Relaxed structures from a DFT study of the reaction Si-C + NH3 → Si-NH2 + H-C of one molecule with one Si-C bond in hydrogenated amorphous silicon carbide (SiC:H) with 42% H (modelled as Si40C44H60)

They can include metastable forms, forms that only their symmetry keeps from distorting, and reference structures, such as a clean host or a free molecule. Many lattices were held, and may come from another functional. Learned potentials proposed many of the starting structures, and made any amorphous part.

A cell of the film with the gas or its products, at a minimum along the reaction's path (44 C, 63 H, 1 N and 40 Si atoms), relaxed in r2SCAN+rVV10:
148
Lattice="11.5108 0.0147 0.3365 0.017 11.3964 0.351 0.337 0.3487 11.2962" pbc="T T T"
C 2.923 0.801 0.215
C 3.558 3.997 0.239
H 0.722 6.445 0.378
H 7.454 1.107 0.484
Si 1.153 1.4 0.499
H 10.21 3.742 0.537
H 6.645 7.975 0.645
H 8.963 6.11 0.685
C 8.105 0.364 0.998
Si 10.36 8.004 1.046
C 11.192 0.262 1.061
H 5.543 10 1.203
Si 9.641 1.396 1.312
H 3.805 4.087 1.299
H 6.956 5.226 1.465
C 9.446 6.496 1.593
Si 3.745 0.131 1.811
Si 1.721 9.017 1.763
H 4.98 2.179 1.864
H 10.197 5.74 1.871
C 1.122 2.373 2.13
H 0.121 2.82 2.24
H 1.805 3.229 2.186
H 1.889 5.806 2.203
C 5.354 10.464 2.177
H 4.668 6.748 2.313
C 7.165 5.079 2.534
H 6.574 8.261 2.501
C 11.227 8.866 2.501
C 4.275 1.769 2.597
H 7.743 4.147 2.605
H 6.626 1.441 2.697
H 9.676 1.886 2.724
H 3.473 2.485 2.72
Si 6.906 11.417 2.749
Si 2.3 7.121 2.761
H 8.153 8.887 2.801
Si 10.994 10.629 2.922
H 6.207 4.917 3.026
Si 8.268 6.546 3.005
C 2.809 10.032 3.007
C 4.159 7.242 3.158
C 7.399 8.188 3.213
Si 4.439 9.16 3.282
H 9.601 10.829 3.357
H 4.83 1.705 3.532
Si 1.257 1.401 3.829
H 11.252 4.806 3.872
C 0.542 11.076 4.104
C 1.226 7.73 4.248
H 4.074 4.806 4.257
H 1.812 5.062 4.283
Si 10.853 8.05 4.272
H 3.447 0.593 4.458
C 9.343 6.596 4.533
C 7.371 10.833 4.472
Si 1.808 9.706 4.569
H 8.413 11.09 4.649
Si 4.476 6.178 4.719
N 2.693 1.189 4.763
Si 6.903 9.071 4.828
H 1.257 3.478 4.917
C 0.57 2.629 5.047
H 9.423 2.74 4.958
H 11.116 2.976 5.038
H 8.199 3.974 5.041
H 6.382 4.745 4.952
Si 10.354 5.157 5.009
C 5.063 9.207 5.035
H 6.777 11.494 5.123
H 9.728 0.355 5.167
H 3.107 2.033 5.152
Si 1.549 6.176 5.232
C 9.191 3.701 5.421
C 6.22 5.719 5.425
H 4.732 8.239 5.444
H 4.642 0.245 5.929
Si 7.939 6.503 5.898
C 10.531 9.073 5.857
Si 10.932 10.935 5.853
C 3.154 6.534 6.109
H 5.898 5.443 6.443
C 11.44 5.85 6.442
C 7.524 8.22 6.393
C 2.514 9.742 6.464
Si 4.409 10.186 6.469
H 8.223 11.387 6.635
Si 0.431 2.079 6.821
H 3.389 5.78 6.878
Si 9.031 9.059 6.998
C 11.496 0.26 7.126
Si 11.355 7.709 7.058
Si 2.296 7.97 7.073
Si 9.056 3.722 7.281
C 8.367 5.484 7.5
C 8.444 10.808 7.534
H 5.373 7.027 7.656
H 8.025 2.773 7.794
H 1.647 4.525 7.798
H 7.347 5.227 7.845
H 3.74 0.406 7.873
Si 6.356 8.12 7.857
Si 1.512 10.727 7.885
H 6.348 0.944 8.049
Si 11.71 4.863 8.002
C 5.475 9.748 7.988
C 10.704 3.292 8.107
H 4.474 2.714 8.248
C 9.99 7.999 8.32
C 2.817 0.291 8.457
Si 2.124 2.036 8.539
Si 6.862 10.941 8.54
Si 9.959 11.312 8.503
C 3.674 3.017 8.936
H 3.557 4.105 8.86
Si 8.855 6.65 8.883
C 2.712 7.718 8.884
H 4.831 9.718 8.877
H 3.787 7.869 9.037
H 2.527 6.652 9.085
H 11.445 5.734 9.174
C 7.313 7.577 9.408
Si 10.429 9.352 9.524
C 0.663 9.998 9.463
C 9.951 0.816 9.748
Si 10.661 2.557 9.856
H 6.641 6.852 9.898
C 0.928 2.012 9.967
H 9.343 5.869 10.053
Si 1.725 8.665 10.169
C 7.261 10.581 10.313
H 4.833 11.012 10.392
H 11.571 6.923 10.579
Si 3.389 11.2 10.564
Si 4.172 2.661 10.74
H 5.633 2.333 10.795
Si 7.722 8.822 10.751
Si 11.63 11.655 10.821
H 6.429 10.976 10.896
H 4.523 5.056 10.979
C 0.56 7.514 11.013
Si 8.845 11.132 11.12
C 9.527 9.312 11.184
C 2.815 9.583 11.345
C 9.953 3.256 11.439
H 8.911 3.595 11.359
H 2.856 4.669 11.393
H 3.75 9.018 11.531

A cell of the film after the reaction (44 C, 63 H, 1 N and 40 Si atoms), relaxed in r2SCAN+rVV10:
148
Lattice="11.5108 0.0147 0.3365 0.017 11.3964 0.351 0.337 0.3487 11.2962" pbc="T T T"
C 2.919 0.802 0.217
C 3.576 3.996 0.242
H 0.72 6.446 0.378
H 7.447 1.107 0.484
Si 1.149 1.401 0.5
H 10.205 3.743 0.538
H 6.643 7.974 0.644
H 8.961 6.11 0.685
C 8.1 0.364 0.997
Si 10.357 8.005 1.046
C 11.187 0.263 1.061
H 5.537 9.999 1.202
Si 9.635 1.397 1.311
H 3.821 4.082 1.302
H 6.959 5.224 1.461
C 9.443 6.497 1.593
Si 3.742 0.131 1.812
Si 1.718 9.017 1.763
H 4.976 2.185 1.868
H 10.195 5.742 1.873
C 1.115 2.376 2.131
H 0.111 2.815 2.242
H 1.793 3.237 2.185
H 1.882 5.809 2.201
C 5.35 10.463 2.177
H 4.663 6.748 2.313
C 7.161 5.081 2.532
H 6.567 8.257 2.502
C 11.224 8.867 2.502
C 4.271 1.77 2.599
H 7.735 4.147 2.609
H 6.62 1.439 2.696
H 9.668 1.887 2.724
H 3.467 2.485 2.724
Si 6.902 11.416 2.748
Si 2.296 7.121 2.762
H 8.145 8.888 2.797
Si 10.988 10.629 2.921
H 6.2 4.924 3.019
Si 8.265 6.547 3.004
C 2.805 10.032 3.007
C 4.155 7.241 3.159
C 7.393 8.187 3.212
Si 4.435 9.16 3.283
H 9.596 10.826 3.357
H 4.826 1.705 3.536
Si 1.256 1.402 3.828
H 11.257 4.823 3.867
C 0.537 11.079 4.104
C 1.223 7.734 4.249
H 4.071 4.804 4.26
H 1.812 5.071 4.278
Si 10.85 8.054 4.274
H 3.435 0.562 4.441
C 9.339 6.596 4.533
C 7.367 10.833 4.473
Si 1.804 9.709 4.57
H 8.409 11.09 4.649
Si 4.474 6.176 4.72
N 2.694 1.169 4.758
Si 6.899 9.071 4.829
H 6.384 4.744 4.947
H 9.474 2.73 4.973
H 11.191 3.069 5.034
H 1.356 3.446 4.952
H 8.22 3.943 5.019
Si 10.357 5.163 5.007
C 5.059 9.207 5.036
H 3.13 2.006 5.138
C 0.609 2.644 5.058
H 6.773 11.494 5.123
H 9.724 0.359 5.168
Si 1.548 6.179 5.232
C 9.211 3.693 5.417
C 6.219 5.715 5.424
H 4.727 8.239 5.445
H 4.642 0.245 5.934
Si 7.935 6.502 5.897
C 10.528 9.076 5.858
Si 10.928 10.939 5.853
C 3.153 6.535 6.11
H 5.897 5.435 6.441
C 11.44 5.852 6.441
C 7.52 8.219 6.393
C 2.511 9.743 6.465
Si 4.406 10.187 6.471
H 8.217 11.386 6.634
Si 0.433 2.081 6.824
H 3.386 5.781 6.878
Si 9.028 9.059 6.997
C 11.495 0.263 7.125
Si 11.354 7.711 7.058
Si 2.294 7.972 7.074
Si 9.059 3.722 7.275
C 8.366 5.483 7.497
C 8.441 10.808 7.533
H 5.372 7.024 7.657
H 8.028 2.77 7.782
H 1.649 4.521 7.789
H 7.347 5.223 7.843
H 3.739 0.406 7.875
Si 6.354 8.118 7.857
Si 1.51 10.729 7.885
H 6.344 0.943 8.049
Si 11.712 4.864 8
C 5.472 9.746 7.99
C 10.704 3.294 8.107
H 4.471 2.716 8.249
C 9.988 8 8.319
C 2.815 0.291 8.459
Si 2.121 2.037 8.542
Si 6.859 10.94 8.54
Si 9.956 11.314 8.502
C 3.671 3.018 8.939
H 3.553 4.106 8.864
Si 8.855 6.649 8.88
C 2.709 7.719 8.884
H 4.829 9.717 8.879
H 3.784 7.869 9.038
H 2.522 6.653 9.085
H 11.456 5.736 9.173
C 7.312 7.575 9.408
Si 10.426 9.354 9.523
C 0.66 10 9.464
C 9.948 0.817 9.748
Si 10.659 2.558 9.856
H 6.641 6.85 9.899
C 0.925 2.012 9.97
H 9.344 5.867 10.05
Si 1.722 8.667 10.169
C 7.259 10.58 10.313
H 4.83 11.014 10.397
H 11.567 6.925 10.579
Si 3.385 11.2 10.566
Si 4.173 2.658 10.741
H 5.632 2.32 10.791
Si 7.72 8.821 10.751
Si 11.626 11.656 10.822
H 6.425 10.973 10.895
H 4.55 5.048 10.984
C 0.557 7.515 11.012
Si 8.841 11.132 11.119
C 9.524 9.313 11.184
C 2.811 9.583 11.346
C 9.949 3.257 11.439
H 8.906 3.597 11.358
H 2.877 4.678 11.394
H 3.746 9.018 11.532

A cell of the film with the gas or its products, at a minimum along the reaction's path (44 C, 63 H, 1 N and 40 Si atoms), relaxed in r2SCAN+rVV10:
148
Lattice="11.4474 0.0899 0.2457 0.0923 10.924 -0.1013 0.2457 -0.1011 11.2469" pbc="T T T"
Si 3.095 0.898 0.155
C 2.002 2.445 0.186
Si 9.609 3.357 0.185
H 2.854 9.424 0.307
H 6.354 9.373 0.371
C 2.195 10.303 0.372
C 3.361 5.452 0.45
H 4.941 10.502 0.925
C 9.508 5.021 1.037
Si 5.112 5.928 0.99
C 8.673 8.069 0.984
Si 10.542 8.614 0.978
C 10.679 2.035 1.057
H 7.382 2.751 1.065
H 5.438 1.222 1.17
H 4.852 7.365 1.208
C 4.55 0.603 1.277
H 10.507 5.42 1.257
H 2.839 5.476 1.422
H 11.343 7.42 1.369
Si 9.723 0.489 1.521
Si 0.837 2.443 1.709
H 5.028 3.784 1.813
H 9.033 4.826 2.013
Si 1.328 10.298 2.009
C 10.924 10.039 2.146
H 7.586 0.85 2.243
H 7.109 9.97 2.188
H 4.231 0.58 2.322
H 0.793 3.776 2.373
C 5.378 4.665 2.381
H 2.191 8.018 2.36
H 6.458 4.511 2.523
H 5.521 8.09 2.608
Si 7.777 8.737 2.66
C 8.489 1.039 2.816
H 6.816 2.312 2.773
H 6.522 6.678 2.824
C 1.395 1.085 2.878
H 8.646 2.124 2.876
H 5.206 2.362 2.95
C 2.283 8.96 2.919
H 3.343 9.245 2.882
H 2.442 1.289 3.139
C 6.332 7.681 3.213
H 6.002 0.985 3.272
N 6.054 1.997 3.355
H 10.803 7.878 3.547
H 8.618 6.184 3.636
H 0.849 1.131 3.826
H 3.229 5.32 3.893
Si 10.541 9.3 3.852
H 2.043 8.755 3.961
H 7.961 3.603 4.056
H 10.593 4.382 4.124
Si 4.553 4.655 4.09
H 0.827 6.838 4.083
H 3.938 2.22 4.174
C 8.732 9.378 4.193
Si 8.363 0.397 4.594
H 10.601 1.548 4.612
H 5.108 9.923 4.609
C 8.737 6.271 4.725
C 4.316 2.943 4.908
Si 5.59 7.406 4.926
C 0.419 6.515 5.04
H 4.187 7.913 4.969
C 7.696 3.536 5.121
Si 10.435 5.442 5.173
H 0.981 9.949 5.186
C 5.563 5.614 5.324
C 9.87 1.389 5.411
Si 6.093 2.509 5.47
H 1.18 5.917 5.544
Si 8.455 7.971 5.473
C 11.397 9.677 5.54
H 1.811 2.405 5.592
Si 7.391 5.287 5.604
C 6.764 0.743 5.768
Si 5.889 10.021 5.885
H 2.661 5.369 6.014
Si 9.197 3.025 6.138
C 6.7 8.255 6.153
Si 3.035 2.927 6.271
H 8.212 9.98 6.282
Si 11.374 8.008 6.454
Si 10.342 0.039 6.64
C 10.26 4.562 6.829
C 3.028 4.697 6.792
Si 4.845 5.03 6.992
C 9.599 7.745 6.982
C 8.76 10.429 7.097
C 5.766 3.386 7.324
H 4.315 8.927 7.331
H 0.859 2.786 7.378
C 4.853 9.876 7.417
Si 7.542 0.943 7.476
C 7.627 5.685 7.478
H 1.697 6.886 7.509
H 4.108 10.648 7.57
C 8.486 2.535 7.71
H 2.524 4.923 7.728
C 0.973 7.675 7.739
H 2.948 0.914 7.779
Si 9.378 6.049 7.799
C 3.36 1.921 7.856
Si 6.621 7.292 7.864
H 1.569 8.573 7.951
H 4.065 7.087 8.097
Si 11.446 3.939 8.168
Si 7.306 3.952 8.159
C 4.968 6.475 8.214
Si 8.913 8.997 8.196
H 0.431 0.658 8.257
C 10.846 0.412 8.397
H 0.79 5.005 8.373
Si 5.101 2.223 8.631
H 2.679 2.409 8.572
Si 9.706 1.844 8.909
H 2.082 10.099 8.927
C 6.474 0.806 9.029
Si 5.929 9.956 8.961
C 7.325 8.615 9.127
H 4.937 6.094 9.243
H 2.68 4.211 9.498
Si 11.591 7.367 9.635
Si 10.234 10.08 9.645
C 9.92 6.311 9.656
C 10.863 3.035 9.786
H 10.405 5.349 9.896
H 3.829 0.68 10.012
H 5.027 9.636 10.096
H 1.104 6.429 10.157
Si 1.312 10.235 10.192
Si 7.994 1.154 10.277
C 5.061 3.115 10.312
H 6.633 6.373 10.278
Si 6.809 3.955 10.4
Si 0.611 1.728 10.52
C 11.44 9.002 10.534
Si 3.341 3.77 10.747
H 5.233 2.298 11.022
Si 7.929 9.069 11.003
C 9.012 10.665 11.039
C 6.916 5.708 11.11
H 3.159 6.164 11.111
C 7.992 2.755 11.28
Si 8.79 6.259 11.359

A cell of the film with the gas or its products, at a minimum along the reaction's path (44 C, 63 H, 1 N and 40 Si atoms), relaxed in r2SCAN+rVV10:
148
Lattice="11.4474 0.0899 0.2457 0.0923 10.924 -0.1013 0.2457 -0.1011 11.2469" pbc="T T T"
Si 3.091 0.812 0.146
C 2.042 2.408 0.212
Si 9.635 3.374 0.193
H 2.729 9.362 0.283
H 6.35 9.357 0.382
C 2.115 10.27 0.354
C 3.384 5.438 0.501
H 4.631 10.096 0.814
H 5.515 0.629 0.995
C 9.532 5.042 1.04
Si 5.133 6.003 0.976
C 8.666 8.083 0.996
Si 10.523 8.637 0.988
C 10.698 2.043 1.06
H 7.395 2.716 1.06
H 4.867 7.451 1.126
C 4.524 0.231 1.182
H 10.528 5.452 1.254
H 11.339 7.455 1.386
H 2.902 5.434 1.493
Si 9.691 0.527 1.551
Si 0.858 2.429 1.72
H 5.253 3.917 1.778
H 9.067 4.84 2.019
Si 1.293 10.291 2.006
H 7.167 10.056 2.165
C 10.888 10.062 2.161
H 4.302 0.26 2.252
H 7.576 1.16 2.313
H 4.949 2.256 2.428
H 0.826 3.764 2.382
C 5.489 4.801 2.385
H 2.114 7.991 2.354
N 5.922 1.994 2.545
H 6.577 4.739 2.534
H 5.481 8.189 2.63
Si 7.766 8.797 2.664
H 6.483 6.775 2.801
H 3.3 9.197 2.847
C 1.413 1.067 2.884
C 8.51 1.155 2.864
C 2.236 8.934 2.904
H 8.788 2.211 2.979
H 5.903 1.123 3.073
H 2.472 1.251 3.119
H 6.339 2.686 3.158
C 6.3 7.766 3.216
H 8.613 6.209 3.642
H 10.766 7.899 3.565
H 0.887 1.115 3.843
H 3.269 5.218 3.869
Si 10.52 9.325 3.863
H 2.01 8.743 3.952
H 7.903 3.568 4.086
H 10.589 4.4 4.133
Si 4.637 4.647 4.061
H 0.817 6.865 4.077
H 4.241 2.119 4.151
C 8.714 9.421 4.209
Si 8.358 0.457 4.596
H 10.609 1.573 4.635
H 5.115 9.954 4.616
C 8.74 6.298 4.731
C 4.5 2.908 4.856
Si 5.584 7.436 4.933
C 0.423 6.538 5.038
H 4.177 7.928 5
C 7.697 3.551 5.165
Si 10.439 5.466 5.179
H 0.978 9.969 5.179
C 5.576 5.634 5.33
C 9.882 1.416 5.438
H 1.949 2.313 5.513
H 1.194 5.948 5.536
Si 8.451 8.001 5.479
C 11.395 9.696 5.545
Si 7.403 5.318 5.618
Si 6.142 2.578 5.72
C 6.767 0.785 5.779
H 2.671 5.302 5.943
Si 5.891 10.052 5.893
Si 3.152 2.865 6.196
Si 9.218 3.05 6.164
C 6.697 8.277 6.162
H 8.224 10.012 6.269
Si 11.378 8.027 6.459
Si 10.348 0.055 6.651
C 3.061 4.638 6.715
C 10.269 4.589 6.84
Si 4.842 5.062 6.995
C 9.602 7.766 6.987
C 8.765 10.441 7.097
H 0.871 2.797 7.329
H 4.319 8.954 7.329
C 5.772 3.425 7.411
C 4.856 9.903 7.42
Si 7.567 0.951 7.502
C 7.631 5.707 7.492
H 1.681 6.867 7.512
H 2.509 4.799 7.64
H 4.111 10.673 7.578
C 8.497 2.559 7.734
C 0.974 7.672 7.744
C 3.414 1.928 7.845
Si 9.385 6.073 7.808
H 2.937 0.947 7.852
Si 6.618 7.312 7.873
H 1.59 8.556 7.958
H 4.057 7.117 8.091
Si 11.47 3.944 8.163
Si 7.333 3.987 8.212
C 4.955 6.498 8.216
Si 8.908 9.015 8.2
H 0.436 0.658 8.262
C 10.849 0.419 8.405
H 0.837 4.997 8.364
H 2.75 2.524 8.494
Si 5.121 2.21 8.698
Si 9.726 1.855 8.924
H 2.045 10.098 8.914
C 6.491 0.813 9.044
Si 5.934 9.963 8.964
C 7.325 8.626 9.13
H 4.914 6.119 9.245
H 2.755 4.203 9.537
Si 11.586 7.377 9.643
C 9.925 6.321 9.661
Si 10.21 10.099 9.66
C 10.894 3.046 9.786
H 10.404 5.354 9.893
H 3.786 0.638 9.984
H 5.022 9.62 10.075
H 1.104 6.449 10.171
H 6.67 6.362 10.239
Si 1.265 10.243 10.172
Si 8.011 1.173 10.293
C 5.1 3.077 10.387
Si 6.836 3.955 10.448
Si 0.628 1.729 10.527
C 11.406 9.005 10.533
Si 3.384 3.744 10.802
Si 7.922 9.079 11.018
H 5.284 2.264 11.11
C 6.929 5.729 11.102
C 8.998 10.68 11.062
H 3.119 6.129 11.185
C 8.034 2.771 11.291
Si 8.799 6.275 11.368

A cell of the film after the reaction (44 C, 63 H, 1 N and 40 Si atoms), relaxed in r2SCAN+rVV10:
148
Lattice="11.4474 0.0899 0.2457 0.0923 10.924 -0.1013 0.2457 -0.1011 11.2469" pbc="T T T"
Si 3.046 0.963 0.249
C 1.911 2.481 0.156
Si 9.506 3.355 0.194
C 3.326 5.482 0.321
H 6.27 9.431 0.332
H 2.827 9.474 0.361
C 2.164 10.35 0.417
Si 5.09 5.96 0.81
C 8.613 8.077 0.945
H 7.232 2.742 0.992
C 9.394 5.027 1.026
H 4.862 7.407 1.038
Si 10.473 8.647 0.982
H 5.41 0.872 1.059
C 10.569 2.047 1.086
H 10.389 5.414 1.286
H 2.845 5.511 1.314
H 11.269 7.455 1.389
Si 9.575 0.512 1.531
C 4.431 1.06 1.516
H 5.247 3.792 1.53
Si 0.745 2.492 1.696
H 4.427 2.062 1.95
H 8.872 4.851 1.98
Si 1.243 10.35 2.029
C 5.47 4.694 2.13
H 6.567 4.652 2.23
H 7.05 9.931 2.199
C 10.831 10.081 2.159
H 4.296 0.327 2.319
H 0.698 3.835 2.328
H 7.304 0.968 2.368
H 2.111 8.072 2.374
H 5.553 7.921 2.516
Si 7.749 8.706 2.638
H 6.639 6.577 2.722
C 8.294 1.075 2.818
C 1.333 1.147 2.859
H 8.517 2.144 2.891
C 2.209 9.011 2.936
H 3.266 9.301 2.871
H 2.398 1.334 3.025
C 6.375 7.552 3.134
H 5.627 2.067 3.254
H 6.964 2.974 3.443
H 10.836 7.886 3.542
H 8.827 6.168 3.629
H 3.403 4.847 3.73
H 0.875 1.236 3.849
N 6.05 2.793 3.838
Si 4.791 4.253 3.874
Si 10.522 9.292 3.861
H 8.706 3.778 3.98
H 1.999 8.799 3.982
H 0.868 6.918 4.126
H 3.642 1.781 4.176
H 10.872 4.406 4.22
C 8.71 9.349 4.18
H 5.11 9.763 4.532
Si 8.319 0.37 4.573
H 10.644 1.39 4.598
C 8.891 6.266 4.721
Si 5.622 7.184 4.809
H 4.208 7.656 4.883
C 3.959 2.461 4.97
H 7.74 2.737 5.013
C 8.309 3.654 4.991
C 0.53 6.575 5.102
C 5.674 5.357 5.159
Si 10.605 5.451 5.248
H 0.958 9.954 5.197
C 9.916 1.321 5.411
Si 5.649 2.165 5.537
Si 7.533 5.221 5.529
Si 8.488 7.927 5.458
H 2.673 4.996 5.641
H 1.355 6.06 5.589
C 11.385 9.655 5.559
C 6.718 0.624 5.719
H 1.45 2.205 5.849
Si 5.884 9.845 5.808
C 6.692 8.095 6.069
Si 9.503 3.019 6.205
Si 2.779 2.692 6.336
H 8.213 9.909 6.251
Si 11.392 8.018 6.498
Si 10.418 10.912 6.548
C 2.975 4.529 6.585
Si 4.807 4.866 6.776
C 10.443 4.567 6.934
C 9.603 7.714 6.998
C 8.736 10.37 7.077
C 5.731 3.237 7.164
H 4.277 8.844 7.292
C 4.838 9.784 7.33
Si 7.531 0.892 7.41
H 2.437 4.997 7.41
C 7.668 5.588 7.409
H 4.11 10.585 7.396
C 8.502 2.489 7.608
H 1.692 6.903 7.569
H 0.999 2.855 7.659
Si 9.407 6.007 7.812
Si 6.601 7.17 7.775
C 0.973 7.697 7.798
H 2.925 0.76 7.922
H 4.052 6.931 7.901
C 3.266 1.796 7.953
Si 7.283 3.853 8.027
C 4.945 6.306 8.031
H 1.573 8.59 8.015
Si 8.877 8.954 8.2
H 0.393 0.633 8.267
Si 11.539 4 8.348
C 10.802 0.401 8.406
Si 5.048 2.14 8.59
H 0.869 5.042 8.631
H 2.633 2.231 8.736
Si 9.668 1.841 8.894
Si 5.889 9.905 8.89
C 6.445 0.767 8.959
H 4.866 5.9 9.049
H 2.051 10.14 8.972
C 7.261 8.555 9.073
H 2.669 4.179 9.384
C 9.912 6.322 9.664
Si 11.57 7.394 9.678
Si 10.179 10.078 9.652
C 10.784 3.035 9.82
H 10.396 5.37 9.941
H 4.973 9.641 10.029
H 6.651 6.373 10.075
H 3.908 0.687 10.167
Si 7.933 1.147 10.231
C 5.015 3.106 10.222
H 1.064 6.481 10.242
Si 1.272 10.27 10.233
Si 6.762 3.941 10.283
Si 0.52 1.729 10.549
C 11.4 9.036 10.556
Si 3.289 3.775 10.666
H 5.219 2.301 10.938
C 6.889 5.721 10.925
H 3.094 6.178 10.986
Si 7.85 9.072 10.981
C 8.933 10.67 11.018
C 7.902 2.747 11.228
Si 8.735 6.271 11.3

A cell of the film with the gas or its products, at a minimum along the reaction's path (44 C, 63 H, 1 N and 40 Si atoms), relaxed in r2SCAN+rVV10:
148
Lattice="11.4474 0.0899 0.2457 0.0923 10.924 -0.1013 0.2457 -0.1011 11.2469" pbc="T T T"
Si 3.105 0.908 0.246
C 1.963 2.42 0.185
Si 9.597 3.336 0.183
H 6.327 9.319 0.378
H 2.859 9.421 0.36
C 2.203 10.303 0.391
C 3.377 5.362 0.466
H 5.428 0.471 0.941
C 8.69 8.043 0.949
C 9.502 5 1.034
Si 5.137 5.815 0.992
Si 10.525 8.624 0.988
C 10.627 2.005 1.073
H 7.374 2.707 1.065
H 10.5 5.409 1.243
H 4.804 7.22 1.314
H 2.864 5.365 1.441
H 11.34 7.453 1.416
Si 9.58 0.5 1.541
C 4.542 0.854 1.464
Si 0.796 2.43 1.711
H 5.253 3.596 1.769
H 4.81 1.805 1.926
H 9.042 4.796 2.015
Si 1.26 10.306 1.994
H 2.078 8.011 2.182
H 7.091 9.886 2.186
C 10.842 10.069 2.16
H 4.329 0.143 2.27
C 5.55 4.513 2.302
H 7.277 0.981 2.389
H 0.751 3.764 2.369
H 6.638 4.433 2.422
H 5.744 7.772 2.463
Si 7.831 8.687 2.628
C 8.277 1.08 2.824
H 6.876 6.489 2.778
C 2.14 8.887 2.841
C 1.376 1.077 2.876
H 8.479 2.153 2.917
H 3.205 9.144 2.923
H 2.433 1.271 3.105
C 6.551 7.469 3.129
H 10.808 7.866 3.548
H 8.698 6.112 3.647
H 3.355 5.017 3.746
H 0.853 1.131 3.834
H 1.794 8.593 3.824
Si 10.519 9.282 3.863
H 4.463 1.929 3.971
Si 4.72 4.45 3.974
H 7.918 3.486 4.055
H 0.817 6.795 4.108
H 10.65 4.335 4.158
C 8.717 9.349 4.191
H 4.317 7.721 4.419
Si 8.312 0.376 4.578
H 10.599 1.461 4.602
C 4.6 2.712 4.725
C 8.786 6.211 4.735
H 5.043 9.905 4.666
Si 5.669 7.267 4.766
C 7.738 3.461 5.136
C 0.436 6.482 5.08
Si 10.469 5.39 5.207
C 5.607 5.493 5.25
H 0.951 9.907 5.179
H 3.38 9.064 5.327
C 9.863 1.325 5.4
H 2.017 2.076 5.436
H 2.356 7.81 5.532
Si 8.445 7.92 5.456
Si 7.432 5.218 5.591
H 1.213 5.906 5.589
C 11.373 9.63 5.555
Si 6.195 2.468 5.665
H 2.696 5.078 5.735
C 6.781 0.68 5.775
Si 5.89 9.959 5.903
N 2.942 8.476 6.031
Si 3.231 2.662 6.067
Si 9.238 2.966 6.14
C 6.66 8.167 6.089
H 8.216 9.912 6.288
C 3.083 4.453 6.54
Si 11.338 7.966 6.487
Si 10.418 10.909 6.544
H 2.344 9.075 6.59
C 10.28 4.513 6.855
Si 4.836 4.949 6.899
C 9.569 7.693 6.986
C 8.759 10.353 7.11
H 0.875 2.714 7.329
C 5.779 3.33 7.343
H 2.474 4.602 7.431
H 4.42 8.887 7.401
Si 7.57 0.873 7.493
C 7.625 5.625 7.464
C 4.93 9.848 7.474
H 1.634 6.819 7.576
H 4.16 10.597 7.611
C 8.502 2.482 7.705
C 3.448 1.816 7.78
Si 9.37 5.997 7.806
Si 6.582 7.22 7.82
C 0.893 7.592 7.804
H 2.944 0.851 7.857
H 4.033 7.011 7.953
C 4.919 6.387 8.127
H 1.482 8.472 8.084
Si 7.325 3.906 8.166
Si 11.482 3.871 8.166
Si 8.902 8.931 8.218
H 0.423 0.597 8.261
C 10.835 0.361 8.402
H 2.788 2.482 8.362
H 0.874 4.915 8.354
Si 5.127 2.143 8.651
Si 9.716 1.803 8.918
H 2.091 10.065 8.933
C 6.509 0.776 9.048
Si 5.963 9.929 9.001
C 7.303 8.548 9.121
H 4.852 6.008 9.156
H 2.71 4.165 9.46
C 9.888 6.257 9.665
Si 11.536 7.308 9.691
Si 10.221 10.039 9.663
C 10.873 2.995 9.785
H 10.379 5.293 9.893
H 3.899 0.679 10.123
H 5.062 9.653 10.148
H 6.616 6.343 10.244
H 1.045 6.374 10.223
Si 1.322 10.21 10.204
Si 7.996 1.136 10.281
C 5.063 3.058 10.309
Si 6.807 3.918 10.397
Si 0.587 1.683 10.539
C 11.443 8.979 10.553
Si 3.333 3.713 10.731
H 5.26 2.255 11.031
Si 7.905 9.023 11.004
C 8.97 10.633 11.039
C 6.907 5.685 11.077
H 3.188 6.105 11.161
C 7.986 2.732 11.282
Si 8.779 6.226 11.348
